Relaxed structures from a DFT study of CH2C(CH)OH adsorbed on Ru(0001)

They can include metastable forms and reference structures, such as a clean host or a free molecule. Learned potentials proposed many of the starting structures, and made any amorphous part.

A slab (C3H4ORu64), relaxed in rev-vdW-DF2 with the first 32 atoms held:
72
Lattice="10.8425 0 0 -5.4212 9.3898 0 0 0 22.5" pbc="T T F"
Ru 0 1.565 6
Ru 2.711 1.565 6
Ru 5.421 1.565 6
Ru 8.132 1.565 6
Ru -1.355 3.912 6
Ru 1.355 3.912 6
Ru 4.066 3.912 6
Ru 6.777 3.912 6
Ru -2.711 6.26 6
Ru 0 6.26 6
Ru 2.711 6.26 6
Ru 5.421 6.26 6
Ru -4.066 8.607 6
Ru -1.355 8.607 6
Ru 1.355 8.607 6
Ru 4.066 8.607 6
Ru 1.355 0.783 8.138
Ru 4.066 0.783 8.138
Ru 6.777 0.783 8.138
Ru 9.487 0.783 8.138
Ru 0 3.13 8.138
Ru 2.711 3.13 8.138
Ru 5.421 3.13 8.138
Ru 8.132 3.13 8.138
Ru -1.355 5.477 8.138
Ru 1.355 5.477 8.138
Ru 4.066 5.477 8.138
Ru 6.777 5.477 8.138
Ru -2.711 7.825 8.138
Ru 0 7.825 8.138
Ru 2.711 7.825 8.138
Ru 5.421 7.825 8.138
Ru -4.059 8.616 10.236
Ru -0.002 1.566 10.256
Ru 2.719 1.561 10.26
Ru 5.433 1.567 10.256
Ru 8.135 1.557 10.274
Ru -1.347 3.91 10.271
Ru 1.362 3.908 10.27
Ru 4.076 3.908 10.269
Ru 6.782 3.909 10.271
Ru -2.705 6.252 10.261
Ru 0.006 6.251 10.271
Ru 2.716 6.255 10.268
Ru 5.426 6.264 10.282
Ru -1.347 8.61 10.273
Ru 1.363 8.604 10.271
Ru 4.075 8.601 10.284
Ru 6.79 0.776 12.327
Ru 9.455 0.791 12.33
Ru 0.004 3.118 12.33
Ru 2.701 3.136 12.326
Ru 5.427 3.142 12.328
Ru 8.139 3.132 12.33
Ru 6.774 5.434 12.33
Ru -1.354 5.471 12.326
Ru 1.363 5.471 12.335
Ru 4.065 5.47 12.334
Ru 0.026 7.799 12.324
Ru 2.708 7.818 12.334
Ru 1.342 0.825 12.376
Ru 4.077 0.754 12.39
Ru -2.701 7.812 12.366
Ru 5.42 7.809 12.374
C -3.945 8.799 13.866
H 6.025 8.309 14.395
C 3.768 0.31 14.495
C -2.687 8.654 14.543
H 3.413 1.281 14.875
H -0.738 9.388 15.015
H -3.098 6.949 15.34
O -2.479 7.691 15.492

A slab (C3H4ORu64), relaxed in rev-vdW-DF2 with the first 32 atoms held:
72
Lattice="10.8425 0 0 -5.4212 9.3898 0 0 0 22.5" pbc="T T F"
Ru 0 1.565 6
Ru 2.711 1.565 6
Ru 5.421 1.565 6
Ru 8.132 1.565 6
Ru -1.355 3.912 6
Ru 1.355 3.912 6
Ru 4.066 3.912 6
Ru 6.777 3.912 6
Ru -2.711 6.26 6
Ru 0 6.26 6
Ru 2.711 6.26 6
Ru 5.421 6.26 6
Ru -4.066 8.607 6
Ru -1.355 8.607 6
Ru 1.355 8.607 6
Ru 4.066 8.607 6
Ru 1.355 0.783 8.138
Ru 4.066 0.783 8.138
Ru 6.777 0.783 8.138
Ru 9.487 0.783 8.138
Ru 0 3.13 8.138
Ru 2.711 3.13 8.138
Ru 5.421 3.13 8.138
Ru 8.132 3.13 8.138
Ru -1.355 5.477 8.138
Ru 1.355 5.477 8.138
Ru 4.066 5.477 8.138
Ru 6.777 5.477 8.138
Ru -2.711 7.825 8.138
Ru 0 7.825 8.138
Ru 2.711 7.825 8.138
Ru 5.421 7.825 8.138
Ru 1.362 3.913 10.242
Ru 0.003 1.568 10.278
Ru 2.715 1.56 10.261
Ru 5.427 1.564 10.271
Ru 8.139 1.559 10.265
Ru -1.351 3.908 10.276
Ru 4.077 3.903 10.255
Ru 6.782 3.905 10.276
Ru -2.711 6.254 10.27
Ru 0.01 6.258 10.257
Ru 2.708 6.259 10.276
Ru 5.438 6.264 10.264
Ru -4.064 8.604 10.274
Ru -1.346 8.605 10.274
Ru 1.362 8.599 10.268
Ru 4.072 8.601 10.269
Ru 1.36 0.742 12.326
Ru 4.066 0.759 12.326
Ru 6.783 0.775 12.326
Ru 9.485 0.775 12.332
Ru 5.445 3.116 12.341
Ru 8.132 3.125 12.326
Ru -1.389 5.499 12.321
Ru 6.804 5.477 12.327
Ru -2.705 7.83 12.327
Ru 0.012 7.809 12.332
Ru 2.7 7.822 12.334
Ru 5.423 7.828 12.327
Ru -0.035 3.091 12.369
Ru 2.741 3.104 12.409
Ru 1.337 5.535 12.395
Ru 4.096 5.494 12.36
C 1.337 4.064 13.84
C 3.8 4.101 14.195
H 0.356 3.705 14.31
H 3.86 5.243 14.297
C 2.491 3.585 14.546
H 4.633 3.637 14.745
H 1.604 2.169 15.495
O 2.449 2.659 15.542

A slab (C3H4ORu64), relaxed in rev-vdW-DF2 with the first 32 atoms held:
72
Lattice="10.8425 0 0 -5.4212 9.3898 0 0 0 22.5" pbc="T T F"
Ru 0 1.565 6
Ru 2.711 1.565 6
Ru 5.421 1.565 6
Ru 8.132 1.565 6
Ru -1.355 3.912 6
Ru 1.355 3.912 6
Ru 4.066 3.912 6
Ru 6.777 3.912 6
Ru -2.711 6.26 6
Ru 0 6.26 6
Ru 2.711 6.26 6
Ru 5.421 6.26 6
Ru -4.066 8.607 6
Ru -1.355 8.607 6
Ru 1.355 8.607 6
Ru 4.066 8.607 6
Ru 1.355 0.783 8.138
Ru 4.066 0.783 8.138
Ru 6.777 0.783 8.138
Ru 9.487 0.783 8.138
Ru 0 3.13 8.138
Ru 2.711 3.13 8.138
Ru 5.421 3.13 8.138
Ru 8.132 3.13 8.138
Ru -1.355 5.477 8.138
Ru 1.355 5.477 8.138
Ru 4.066 5.477 8.138
Ru 6.777 5.477 8.138
Ru -2.711 7.825 8.138
Ru 0 7.825 8.138
Ru 2.711 7.825 8.138
Ru 5.421 7.825 8.138
Ru 2.711 1.564 10.235
Ru 0.008 1.558 10.275
Ru 5.419 1.56 10.271
Ru 8.147 1.562 10.279
Ru -1.351 3.908 10.282
Ru 1.366 3.91 10.274
Ru 4.071 3.903 10.266
Ru 6.786 3.905 10.269
Ru 0.008 6.244 10.26
Ru -2.704 6.254 10.269
Ru 2.711 6.258 10.264
Ru 5.435 6.254 10.262
Ru -4.062 8.611 10.262
Ru -1.353 8.613 10.268
Ru 1.368 8.607 10.266
Ru 4.075 8.599 10.274
Ru 1.364 0.789 12.324
Ru 9.514 0.771 12.335
Ru 0.015 3.116 12.331
Ru 2.723 3.115 12.327
Ru 8.14 3.127 12.329
Ru 5.422 3.167 12.327
Ru -1.363 5.459 12.347
Ru 1.385 5.454 12.327
Ru 4.071 5.477 12.327
Ru 6.754 5.451 12.328
Ru 2.747 7.803 12.325
Ru 5.423 7.819 12.325
Ru 4.105 0.794 12.399
Ru 6.801 0.8 12.357
Ru -2.732 7.789 12.368
Ru 0.019 7.817 12.379
C 5.233 0.051 13.953
C -1.464 7.29 14.172
H -2.48 7.811 14.316
H 6.004 0.677 14.477
C -0.359 8.157 14.555
H -1.482 6.333 14.72
O 0.445 7.671 15.541
H 1.279 8.18 15.559

A slab (C3H4ORu64), relaxed in rev-vdW-DF2 with the first 32 atoms held:
72
Lattice="10.8425 0 0 -5.4212 9.3898 0 0 0 22.5" pbc="T T F"
Ru 0 1.565 6
Ru 2.711 1.565 6
Ru 5.421 1.565 6
Ru 8.132 1.565 6
Ru -1.355 3.912 6
Ru 1.355 3.912 6
Ru 4.066 3.912 6
Ru 6.777 3.912 6
Ru -2.711 6.26 6
Ru 0 6.26 6
Ru 2.711 6.26 6
Ru 5.421 6.26 6
Ru -4.066 8.607 6
Ru -1.355 8.607 6
Ru 1.355 8.607 6
Ru 4.066 8.607 6
Ru 1.355 0.783 8.138
Ru 4.066 0.783 8.138
Ru 6.777 0.783 8.138
Ru 9.487 0.783 8.138
Ru 0 3.13 8.138
Ru 2.711 3.13 8.138
Ru 5.421 3.13 8.138
Ru 8.132 3.13 8.138
Ru -1.355 5.477 8.138
Ru 1.355 5.477 8.138
Ru 4.066 5.477 8.138
Ru 6.777 5.477 8.138
Ru -2.711 7.825 8.138
Ru 0 7.825 8.138
Ru 2.711 7.825 8.138
Ru 5.421 7.825 8.138
Ru -2.708 6.254 10.241
Ru 0.01 1.561 10.277
Ru 2.717 1.559 10.27
Ru 5.425 1.561 10.274
Ru 8.145 1.553 10.273
Ru -1.347 3.907 10.279
Ru 1.366 3.909 10.265
Ru 4.077 3.909 10.269
Ru 6.782 3.909 10.256
Ru 0.003 6.249 10.283
Ru 5.433 6.247 10.277
Ru 2.721 6.256 10.269
Ru -4.057 8.609 10.254
Ru -1.348 8.603 10.26
Ru 1.366 8.598 10.275
Ru 4.061 8.608 10.263
Ru 1.364 0.806 12.342
Ru 4.088 0.785 12.327
Ru 6.774 0.775 12.327
Ru 9.478 0.797 12.326
Ru 0.006 3.124 12.325
Ru 2.716 3.132 12.326
Ru 5.432 3.143 12.333
Ru 8.133 3.079 12.321
Ru 1.365 5.476 12.331
Ru 4.08 5.461 12.333
Ru 0.036 7.843 12.325
Ru 2.711 7.815 12.327
Ru 6.735 5.418 12.398
Ru -1.303 5.458 12.368
Ru 5.399 7.835 12.359
Ru -2.699 7.862 12.413
C -2.823 6.156 13.83
C -4.093 8.267 14.199
H -2.015 5.488 14.299
H 5.727 7.754 14.297
C -2.992 7.389 14.547
H -4.104 9.219 14.751
H -1.328 7.317 15.502
O -2.175 7.805 15.551

A slab (C3H4ORu64), relaxed in rev-vdW-DF2 with the first 32 atoms held:
72
Lattice="10.8425 0 0 -5.4212 9.3898 0 0 0 22.5" pbc="T T F"
Ru 0 1.565 6
Ru 2.711 1.565 6
Ru 5.421 1.565 6
Ru 8.132 1.565 6
Ru -1.355 3.912 6
Ru 1.355 3.912 6
Ru 4.066 3.912 6
Ru 6.777 3.912 6
Ru -2.711 6.26 6
Ru 0 6.26 6
Ru 2.711 6.26 6
Ru 5.421 6.26 6
Ru -4.066 8.607 6
Ru -1.355 8.607 6
Ru 1.355 8.607 6
Ru 4.066 8.607 6
Ru 1.355 0.783 8.138
Ru 4.066 0.783 8.138
Ru 6.777 0.783 8.138
Ru 9.487 0.783 8.138
Ru 0 3.13 8.138
Ru 2.711 3.13 8.138
Ru 5.421 3.13 8.138
Ru 8.132 3.13 8.138
Ru -1.355 5.477 8.138
Ru 1.355 5.477 8.138
Ru 4.066 5.477 8.138
Ru 6.777 5.477 8.138
Ru -2.711 7.825 8.138
Ru 0 7.825 8.138
Ru 2.711 7.825 8.138
Ru 5.421 7.825 8.138
Ru -1.343 8.611 10.238
Ru 0.005 1.562 10.27
Ru 2.726 1.56 10.266
Ru 5.427 1.562 10.275
Ru 8.14 1.563 10.281
Ru -1.351 3.908 10.269
Ru 1.36 3.904 10.262
Ru 4.068 3.91 10.273
Ru 6.78 3.901 10.281
Ru 5.426 6.248 10.267
Ru -2.7 6.264 10.271
Ru 0.003 6.261 10.266
Ru 2.725 6.26 10.264
Ru -4.048 8.6 10.265
Ru 1.364 8.598 10.274
Ru 4.059 8.61 10.259
Ru 4.074 0.772 12.324
Ru 6.764 0.777 12.332
Ru 2.711 3.133 12.326
Ru 5.41 3.112 12.335
Ru 8.133 3.121 12.329
Ru -0.006 3.163 12.328
Ru -1.32 5.46 12.325
Ru 1.356 5.474 12.327
Ru 4.034 5.453 12.328
Ru -0.016 7.821 12.326
Ru 2.681 7.807 12.329
Ru 1.345 0.815 12.365
Ru 9.487 0.799 12.351
Ru 6.786 5.449 12.357
Ru -2.716 7.784 12.4
Ru 5.413 7.812 12.374
C -3.929 7.185 13.955
C -5.162 9.362 14.169
H 1.214 0.597 14.316
H 7.073 6.206 14.482
C 5.881 7.971 14.55
H 10.28 0.464 14.719
H 5.083 6.536 15.546
O 5.055 7.513 15.531
